Relaxed structures from a DFT study of these cases:
- bis(cyclopentadienyl)dimethylhafnium adsorbed on Si(100)-(2×1), with one H on each dimer atom
- the reaction Si-H* + HfCp2Me2 → Si-Hf(C5H5)2Me* + CH4 (HfCp2Me2 = bis(cyclopentadienyl)dimethylhafnium) on Si(100)-(2×1), with one H on each dimer atom
- the reaction Si-H* + HfCp2Me2 → Si-Me* + HfH(C5H5)2Me (HfCp2Me2 = bis(cyclopentadienyl)dimethylhafnium) on Si(100)-(2×1), with one H on each dimer atom
- the reaction HfCp2Me2 → Hf(C5H5)2Me* + Me* (opening one of the surface's Si-Si bonds; HfCp2Me2 = bis(cyclopentadienyl)dimethylhafnium) on Si(100)-(2×1), with one H on each dimer atom

They can include metastable forms and reference structures, such as a clean host or a free molecule. Learned potentials proposed many of the starting structures, and made any amorphous part.

A molecule (C11H14Hf), relaxed in r2SCAN+rVV10:
26
C11H14Hf
H 0.93 1.957 -0.096
Hf 0.128 0.309 -0.145
C 2.409 -0.614 -0.697
C 2.499 -0.068 0.604
C 1.654 -0.821 1.45
C 1.045 -1.838 0.668
C 1.524 -1.711 -0.656
H 2.903 -0.232 -1.576
H 3.093 0.783 0.893
H 1.509 -0.659 2.506
H 0.364 -2.593 1.029
H 1.235 -2.322 -1.497
C -1.937 -0.449 0.976
C -1.313 0.457 1.874
C -1.355 1.744 1.297
C -2.006 1.638 0.046
C -2.378 0.292 -0.146
H -2.087 -1.505 1.139
H -0.887 0.204 2.833
H -0.944 2.646 1.72
H -2.154 2.443 -0.657
H -2.878 -0.108 -1.014
C -0.283 0.131 -2.336
H -0.79 -0.8 -2.619
H 0.645 0.168 -2.915
H -0.925 0.95 -2.678

A slab (CH26Si56), relaxed in r2SCAN+rVV10 with the first 32 atoms held:
83
Lattice="10.8715 0 0 0 10.8715 0 0 0 32.5" pbc="T T F"
H 0.806 0.806 6.005
H 6.239 0.804 6
H 1.912 1.912 6.005
H 7.35 1.914 6
H 3.524 3.524 6.005
H 8.957 3.522 6
H 4.63 4.63 6.005
H 10.068 4.632 6
H 0.804 6.239 6
H 6.242 6.242 6.005
H 7.348 7.348 6.005
H 1.914 7.35 6
H 3.522 8.957 6
H 8.959 8.959 6.005
H 4.632 10.068 6
H 10.066 10.066 6.005
Si 0 0 6.928
Si 5.436 0 6.928
Si 2.718 2.718 6.928
Si 8.154 2.718 6.928
Si 0 5.436 6.928
Si 5.436 5.436 6.928
Si 2.718 8.154 6.928
Si 8.154 8.154 6.928
Si 4.077 1.359 8.287
Si 9.513 1.359 8.287
Si 1.359 4.077 8.287
Si 6.795 4.077 8.287
Si 4.077 6.795 8.287
Si 9.513 6.795 8.287
Si 1.359 9.513 8.287
Si 6.795 9.513 8.287
Si 8.13 0.024 9.644
Si 5.459 2.695 9.643
Si 10.848 2.741 9.644
Si 8.177 5.413 9.644
Si 2.695 5.459 9.643
Si 0.024 8.13 9.643
Si 5.412 8.177 9.644
Si 2.741 10.849 9.644
Si 1.358 1.358 10.918
Si 4.077 4.077 10.917
Si 6.796 6.796 10.917
Si 9.513 9.512 10.916
Si 6.795 1.36 11.084
Si 9.513 4.078 11.084
Si 1.359 6.795 11.085
Si 4.076 9.513 11.084
Si 2.718 2.718 12.232
Si 5.436 5.436 12.231
Si 8.156 8.155 12.233
Si -0.001 10.87 12.232
Si 8.156 2.717 12.485
Si 0 5.436 12.485
Si 2.718 8.154 12.486
Si 5.437 10.87 12.485
Si 9.583 1.272 13.725
Si 4 1.434 13.723
Si 1.435 4 13.724
Si 6.72 4.154 13.723
Si 4.155 6.719 13.724
Si 9.438 6.874 13.726
Si 6.882 9.443 13.725
Si 1.28 9.587 13.726
Si 2.209 0.507 14.941
Si 0.504 2.208 14.937
Si 4.928 3.226 14.94
Si 3.225 4.929 14.942
Si 7.647 5.945 14.941
Si 5.946 7.65 14.938
Si 10.354 8.671 14.942
Si 8.648 10.378 14.979
H 2.586 0.132 16.337
H 0.132 2.587 16.334
H 5.306 2.848 16.336
H 2.85 5.304 16.338
H 8.022 5.568 16.337
H 5.567 8.022 16.335
H 10.737 8.289 16.336
H 7.384 0.767 16.708
C 8.159 10.869 16.733
H 9.019 0.395 17.276
H 7.771 10.009 17.282

A slab (C12H40HfSi56), relaxed in r2SCAN+rVV10 with the first 32 atoms held:
109
Lattice="10.8715 0 0 0 10.8715 0 0 0 32.5" pbc="T T F"
H 0.806 0.806 6.005
H 6.239 0.804 6
H 1.912 1.912 6.005
H 7.35 1.914 6
H 3.524 3.524 6.005
H 8.957 3.522 6
H 4.63 4.63 6.005
H 10.068 4.632 6
H 0.804 6.239 6
H 6.242 6.242 6.005
H 7.348 7.348 6.005
H 1.914 7.35 6
H 3.522 8.957 6
H 8.959 8.959 6.005
H 4.632 10.068 6
H 10.066 10.066 6.005
Si 0 0 6.928
Si 5.436 0 6.928
Si 2.718 2.718 6.928
Si 8.154 2.718 6.928
Si 0 5.436 6.928
Si 5.436 5.436 6.928
Si 2.718 8.154 6.928
Si 8.154 8.154 6.928
Si 4.077 1.359 8.287
Si 9.513 1.359 8.287
Si 1.359 4.077 8.287
Si 6.795 4.077 8.287
Si 4.077 6.795 8.287
Si 9.513 6.795 8.287
Si 1.359 9.513 8.287
Si 6.795 9.513 8.287
Si 2.729 0.005 9.65
Si 8.133 0.024 9.637
Si 5.453 2.7 9.645
Si 10.866 2.735 9.645
Si 2.693 5.462 9.648
Si 0.034 8.12 9.639
Si 5.418 8.152 9.637
Si 8.16 5.419 9.651
Si 4.071 4.082 10.929
Si 9.523 9.508 10.893
Si 1.389 1.409 10.979
Si 9.528 4.084 11.049
Si 6.751 6.757 10.965
Si 4.064 9.494 11.023
Si 6.796 1.363 11.069
Si 1.362 6.791 11.098
Si 8.152 8.147 12.195
Si 0.012 10.865 12.214
Si 2.744 2.803 12.342
Si 5.373 5.397 12.33
Si 8.176 2.74 12.437
Si 5.416 10.832 12.4
Si 0.005 5.409 12.485
Si 2.741 8.166 12.467
Si 9.591 1.289 13.67
Si 4.029 1.374 13.684
Si 6.744 4.113 13.746
Si 9.428 6.861 13.68
Si 6.874 9.449 13.657
Si 1.288 9.579 13.713
Si 4.094 6.735 13.794
Si 1.449 4.098 13.862
Si 2.215 0.503 14.921
Si 0.501 2.195 14.906
Si 7.647 5.953 14.926
Si 5.958 7.675 14.883
Si 10.325 8.672 14.875
Si 8.651 10.379 14.882
Si 5.627 2.461 15
H 1.512 6.742 15.129
H 6.697 1.435 15.199
Si 2.581 5.676 15.298
H 2.582 0.164 16.328
H 0.034 2.415 16.307
H 8.027 5.623 16.337
H 5.655 8.123 16.272
H 10.604 8.305 16.29
H 8.291 10.721 16.293
H 10.658 5.781 16.57
C 4.979 2.846 16.714
H 4.172 3.58 16.684
H 3.267 8.656 17.042
H 4.585 1.921 17.146
H 1.507 8.694 17.125
H 5.518 5.54 17.299
H 5.778 3.216 17.357
H 0.889 3.577 17.632
C 0.151 5.679 17.581
C 2.404 8.414 17.677
C 0.727 4.511 18.146
Hf 2.551 6.236 18.109
C 5.003 5.815 18.206
H 5.2 8.026 18.229
H 10.632 7.683 18.457
C 0.133 6.678 18.574
H 2.473 9.071 18.551
C 4.852 7.125 18.704
H 4.32 3.855 19.045
C 4.377 4.928 19.127
C 1.055 4.787 19.483
C 0.718 6.14 19.747
C 4.134 7.059 19.917
H 1.508 4.094 20.174
C 3.863 5.703 20.19
H 3.842 7.902 20.525
H 0.848 6.658 20.686
H 3.338 5.327 21.053
